Relaxed surfaces of GaTi4N3 (P63/mmc)

Miller indices refer to the conventional cell with roughly a = 3.0 Å, c = 23.0 Å. A slab's termination, or an adsorbate's site, needn't be the most stable one. Unless it was free, the lattice is the bulk crystal's, which may come from another functional.

A (10-10) slab (8 Ga, 24 N and 32 Ti atoms), relaxed in PBEsol with the first 40 atoms held:
64
Lattice="2.9678 0 0 0 22.962 0 0 0 29.2643" pbc="T T F"
Ti 1.484 1.25 11.634
Ti 1.484 10.231 11.634
N 1.484 13.934 11.634
N 1.484 20.509 11.634
N 0 2.453 12.49
N 0 9.028 12.49
Ti 0 12.731 12.49
Ga 0 17.222 12.49
Ti 0 21.712 12.49
N 1.484 0 13.347
Ti 1.484 3.575 13.347
Ti 1.484 7.906 13.347
N 1.484 11.481 13.347
Ti 1.484 15.056 13.347
Ti 1.484 19.387 13.347
Ti 0 1.25 14.204
Ga 0 5.741 14.204
Ti 0 10.231 14.204
N 0 13.934 14.204
N 0 20.509 14.204
N 1.484 2.453 15.061
N 1.484 9.028 15.061
Ti 1.484 12.731 15.061
Ga 1.484 17.222 15.061
Ti 1.484 21.712 15.061
N 0 0 15.917
Ti 0 3.575 15.917
Ti 0 7.906 15.917
N 0 11.481 15.917
Ti 0 15.056 15.917
Ti 0 19.387 15.917
Ti 1.484 1.25 16.774
Ga 1.484 5.741 16.774
Ti 1.484 10.231 16.774
N 1.484 13.934 16.774
N 1.484 20.509 16.774
N 0 2.453 17.631
N 0 9.028 17.631
Ti 0 12.731 17.631
Ti 0 21.712 17.631
Ga 0 17.222 7.552
Ti 1.484 15.002 8.361
Ti 1.484 19.441 8.361
N 0 13.826 9.007
N 0 20.617 9.007
Ti 1.484 12.717 10.026
Ga 1.484 17.222 9.951
Ti 1.484 21.727 10.026
N 0 0.085 10.724
N 0 11.396 10.724
Ti 0 15.058 10.767
Ti 0 19.385 10.767
Ti 1.484 3.577 18.497
Ti 1.484 7.904 18.497
N 1.484 11.567 18.541
N 1.484 22.877 18.541
Ti 0 1.236 19.238
Ti 0 10.245 19.238
Ga 0 5.741 19.313
N 1.484 2.345 20.258
N 1.484 9.136 20.258
Ti 0 3.521 20.903
Ti 0 7.96 20.903
Ga 1.484 5.741 21.713

A (10-11) slab (8 Ga, 24 N and 32 Ti atoms), relaxed in PBEsol with the first 38 atoms held:
64
Lattice="2.9678 0 0 1.4839 23.1054 0 0 0 29.3588" pbc="T T F"
N 2.968 8.21 11.547
Ti 2.968 11.89 11.959
N 1.484 19.715 11.973
Ti 1.484 6.999 12.274
Ti 2.968 0.289 12.385
Ga 2.968 16.352 12.458
N 1.484 10.552 12.671
Ga 2.968 4.752 12.884
Ti 2.968 20.815 12.958
Ti 1.484 14.105 13.069
N 1.484 1.389 13.37
Ti 2.968 9.214 13.384
Ti 1.484 18.409 13.551
N 2.968 12.894 13.796
N 1.484 21.962 13.948
N 1.484 7.924 14.101
Ti 2.968 2.409 14.346
Ti 1.484 11.604 14.513
N 2.968 19.429 14.527
Ti 2.968 6.714 14.828
Ti 1.484 0.004 14.939
Ga 1.484 16.066 15.013
N 2.968 10.266 15.226
Ga 1.484 4.466 15.438
Ti 1.484 20.529 15.512
Ti 2.968 13.819 15.623
N 2.968 1.104 15.924
Ti 1.484 8.928 15.938
Ti 2.968 18.123 16.105
N 1.484 12.609 16.35
N 2.968 21.676 16.503
N 2.968 7.638 16.655
Ti 1.484 2.123 16.9
Ti 2.968 11.318 17.067
N 1.484 19.143 17.081
Ti 1.484 6.428 17.382
Ti 1.484 22.823 17.493
N 1.484 9.98 17.78
Ga 2.968 16.903 7.552
Ti 1.484 14.609 8.111
N 2.968 13.368 8.62
Ti 1.484 19.019 8.601
N 2.968 20.115 9.375
Ti 1.484 12.161 9.512
Ga 1.484 16.636 9.937
N 2.968 10.79 10.103
Ti 2.968 14.395 10.513
Ti 1.484 21.105 10.51
Ti 1.484 9.587 10.954
Ti 2.968 18.696 10.988
N 1.484 13.173 11.248
N 2.968 22.337 11.357
Ga 2.968 4.165 18.017
Ti 2.968 20.352 17.959
Ti 2.968 8.629 18.389
N 1.484 0.811 18.469
N 1.484 21.329 19.05
N 1.484 7.431 19.282
Ti 2.968 1.839 19.488
Ti 2.968 6.2 19.81
Ti 2.968 22.526 19.919
Ga 1.484 4 20.548
N 2.968 0.381 21.074
Ti 1.484 1.452 21.783

A (10-12) slab (10 Ga, 30 N and 40 Ti atoms), relaxed in PBEsol:
80
Lattice="2.9678 0 0 0 23.5304 0 0 0 31.3105" pbc="T T F"
Ti 0 18.878 7.597
N 1.484 19.854 8.417
Ga 0 16.272 8.566
Ti 1.484 14.055 9.089
N 0 12.782 9.485
Ti 0 20.682 9.673
Ti 1.484 18.262 9.865
Ti 1.484 11.497 10.239
N 1.484 21.767 10.631
N 0 10.095 10.652
N 0 19.173 10.991
Ga 1.484 15.859 11.101
Ti 1.484 8.803 11.332
Ti 0 13.591 11.475
N 0 7.363 11.675
Ti 0 22.646 11.78
N 1.484 12.302 12.077
Ti 1.484 20.151 12.088
Ti 1.484 6.156 12.312
Ti 0 17.74 12.437
N 1.484 0.255 12.697
Ga 0 3.796 12.661
Ti 0 10.961 12.654
N 0 21.215 13.148
N 1.484 9.548 13.164
N 1.484 18.624 13.522
Ti 0 1.177 13.703
Ti 0 8.126 13.72
Ga 0 15.29 13.654
Ti 1.484 13.022 13.989
N 1.484 6.772 14.246
Ti 1.484 22.283 14.251
N 0 11.747 14.581
Ti 0 19.664 14.58
Ti 0 5.496 14.826
Ga 1.484 3.166 15.042
Ti 1.484 17.194 15
Ti 1.484 10.355 15.117
N 0 23.329 15.262
N 0 8.958 15.655
N 1.484 20.723 15.655
N 0 18.117 16.048
Ti 1.484 7.561 16.193
Ti 1.484 0.722 16.31
Ga 1.484 14.749 16.268
Ti 0 12.419 16.485
N 0 6.169 16.73
Ti 0 21.782 16.731
N 1.484 11.144 17.064
Ti 1.484 19.163 17.059
Ti 1.484 4.894 17.322
Ti 0 9.79 17.59
Ti 0 16.738 17.608
Ga 0 2.625 17.657
N 1.484 22.822 17.788
N 1.484 8.368 18.146
N 0 20.231 18.163
Ga 0 14.119 18.649
N 1.484 17.661 18.613
Ti 0 6.954 18.656
Ti 0 0.175 18.873
Ti 1.484 11.759 18.999
N 1.484 5.614 19.234
Ti 1.484 21.295 19.223
Ti 0 18.8 19.53
N 0 10.553 19.635
Ti 0 4.325 19.835
Ti 1.484 9.113 19.978
Ga 1.484 2.057 20.209
N 0 22.273 20.319
N 0 7.821 20.659
N 1.484 19.679 20.679
Ti 1.484 6.419 21.072
Ti 1.484 23.185 21.446
Ti 0 20.764 21.638
N 0 5.133 21.826
Ti 1.484 3.861 22.222
Ga 0 1.644 22.745
N 1.484 21.592 22.893
Ti 0 22.568 23.713

A (20-21) slab (16 Ga, 48 N and 64 Ti atoms), relaxed in PBEsol with the first 76 atoms held:
128
Lattice="2.9678 0 0 1.4839 45.9959 0 0 0 29.4554" pbc="T T F"
Ti 2.968 32.949 11.543
N 2.968 36.647 11.75
Ti 1.484 21.439 11.757
N 2.968 11.176 12.041
N 1.484 25.136 11.964
N 2.968 43.212 12.117
Ti 2.968 14.745 12.24
Ti 1.484 0.913 12.324
N 1.484 31.701 12.331
Ti 2.968 19.07 12.482
Ti 1.484 35.398 12.538
Ga 1.484 5.396 12.575
N 2.968 22.639 12.682
Ti 1.484 9.88 12.826
Ga 1.484 39.881 12.789
Ti 2.968 26.208 12.882
N 1.484 13.577 13.033
Ti 1.484 44.365 13.04
Ti 2.968 30.533 13.124
N 2.968 2.066 13.247
N 2.968 34.102 13.324
N 1.484 20.142 13.4
Ti 2.968 37.671 13.523
N 2.968 8.631 13.614
Ti 1.484 23.839 13.607
Ti 2.968 12.328 13.821
Ti 2.968 41.996 13.765
Ga 1.484 28.323 13.858
N 2.968 45.565 13.965
Ga 2.968 16.812 14.072
Ti 1.484 32.806 14.109
Ti 1.484 3.138 14.165
Ti 2.968 21.295 14.323
N 1.484 36.503 14.316
Ti 1.484 7.463 14.407
N 2.968 24.992 14.53
N 1.484 11.032 14.607
N 1.484 43.068 14.683
Ti 1.484 14.601 14.806
Ti 2.968 0.77 14.89
N 2.968 31.557 14.897
Ti 1.484 18.926 15.048
Ga 2.968 5.253 15.141
Ti 2.968 35.255 15.104
N 1.484 22.495 15.248
Ti 2.968 9.736 15.392
Ti 1.484 26.065 15.448
Ga 2.968 39.738 15.355
N 2.968 13.433 15.599
Ti 2.968 44.221 15.606
Ti 1.484 30.389 15.69
N 1.484 1.923 15.813
N 1.484 33.958 15.89
N 2.968 19.998 15.967
Ti 1.484 37.528 16.09
N 1.484 8.487 16.18
Ti 2.968 23.696 16.173
Ti 1.484 41.852 16.332
Ti 1.484 12.185 16.387
Ga 2.968 28.179 16.424
N 1.484 45.421 16.531
Ga 1.484 16.668 16.638
Ti 2.968 2.995 16.731
Ti 2.968 32.662 16.675
Ti 1.484 21.151 16.889
N 2.968 36.36 16.882
Ti 2.968 7.319 16.973
N 1.484 24.849 17.096
N 2.968 10.889 17.173
N 2.968 42.924 17.25
Ti 2.968 14.458 17.373
Ti 1.484 0.626 17.457
N 1.484 31.414 17.463
Ga 1.484 5.109 17.707
Ti 1.484 35.111 17.67
N 2.968 22.352 17.814
Ti 2.968 19.475 7.574
Ga 1.484 40.157 7.858
N 1.484 20.583 8.221
Ti 2.968 37.895 8.541
Ti 2.968 42.33 8.789
Ga 2.968 16.995 8.947
N 1.484 36.686 9.121
Ti 2.968 21.607 9.32
N 1.484 43.467 9.5
Ti 1.484 14.837 9.804
Ti 1.484 19.214 9.883
N 1.484 22.847 10.125
Ti 2.968 35.52 10.077
Ga 2.968 40.024 10.253
N 2.968 13.638 10.4
Ti 2.968 44.518 10.579
N 1.484 34.164 10.705
N 2.968 20.294 10.844
Ti 1.484 37.817 10.947
Ti 2.968 23.893 11.154
Ti 1.484 42.139 11.189
Ti 1.484 12.489 11.356
Ga 2.968 28.463 11.41
N 1.484 45.795 11.356
Ga 1.484 16.97 11.481
Ti 1.484 9.587 17.93
Ti 2.968 25.936 18.024
Ti 1.484 44.184 18.065
N 1.484 13.335 18.225
Ti 2.968 30.247 18.269
N 2.968 1.775 18.369
N 2.968 33.898 18.51
Ti 1.484 23.577 18.634
N 2.968 8.352 18.73
Ti 2.968 11.961 18.838
Ga 1.484 28.038 19.137
Ti 1.484 32.546 19.133
N 2.968 45.227 19.1
Ti 1.484 2.854 19.305
Ti 1.484 7.173 19.54
N 1.484 10.794 19.736
N 2.968 24.624 19.724
Ti 2.968 0.481 19.908
N 2.968 31.377 20.096
Ga 2.968 4.959 20.413
Ti 2.968 9.467 20.398
Ti 1.484 25.72 20.414
Ti 1.484 30.21 20.662
N 1.484 1.526 20.997
N 1.484 8.309 21.367
Ti 2.968 2.626 21.683
Ti 2.968 7.14 21.928
